Trigonal KMg2Cd2Bi3 from first principles

KMg2Cd2Bi3 was built from KMg2Cd2As3 (R-3m; itself a constructed crystal) by replacing As by Bi.

Structure relaxed by r2SCAN in our DFT code. Relaxed separately: the hybrid HISS (our DFT code), PBEsol (our DFT code) and the machine-learned potential PET-OMat-S.

Computing times, on virtual CPUs of a shared Intel Xeon server
Method | k-points | One run
r2SCAN (our DFT code) | 6×6×6 | 1.7 min on 1 CPU
PBEsol (our DFT code) | 6×6×6 | 66 s on 1 CPU
TM (VASP) | 6×6×6 | not given
r2SCAN+D4+SOC (our DFT code) | 6×6×6 | 2.4 min on 2 CPUs
HSE06 (our DFT code) | 4×4×4 | 1.8 min on 2 CPUs
HISS (our DFT code) | 4×4×4 | 2 min on 2 CPUs
PET-OMat-S | n/a | under 1 s on 1 CPU
One run is the wall time to compute the 8-atom cell from scratch, at fixed geometry with those k-points, plus any analysis of its bands, orbitals and charges, which differs between methods. Semilocal runs correct the energies, forces and stresses of HSE06 (our DFT code) and HISS (our DFT code) for a coarse k-mesh, and a single run's time leaves them out.

Spin-orbit coupling is left out of the properties listed below, though the crystal holds Bi. HISS is a doubly range-separated hybrid on PBE, with exact exchange only at middle range.

The crystal is trigonal (R-3m). Its primitive cell in POSCAR format:
KMg2Cd2Bi3
1.0
-2.4229 4.1967 0
2.4229 4.1967 0
-2.4229 -1.3989 -12.8078
Mg K Bi Cd
2 1 3 2
Direct
0.1989 0.6022 0.4033
0.8011 0.3978 0.5967
0 0 0
0.5 0 0.5
0.2731 0.4538 0.1808
0.7269 0.5462 0.8192
0.4149 0.1702 0.7552
0.5851 0.8298 0.2448

Property | Method and value
Band gap (eV) | r2SCAN gives 0.00, HISS gives 0.27, PBEsol gives 0.00
Formation energy (eV/atom) | r2SCAN gives −0.315, PBEsol gives −0.211, PET-OMat-S gives −0.202
Volume per atom (Å³) | r2SCAN gives 32.56, HISS gives 32.52, PBEsol gives 31.78, PET-OMat-S gives 33.60
Bulk modulus (GPa) | PBEsol gives 26, PET-OMat-S gives 23
Shear modulus (GPa) | PBEsol gives 13, PET-OMat-S gives 10
Debye temperature from elasticity (K) | PBEsol gives 152, PET-OMat-S gives 138
Highest TO phonon at Γ (cm⁻¹) | r2SCAN gives 265, PBEsol gives 261, PET-OMat-S gives 242

It has no band gap in r2SCAN.

At 0 K, r2SCAN finds no imaginary vibration at the zone centre.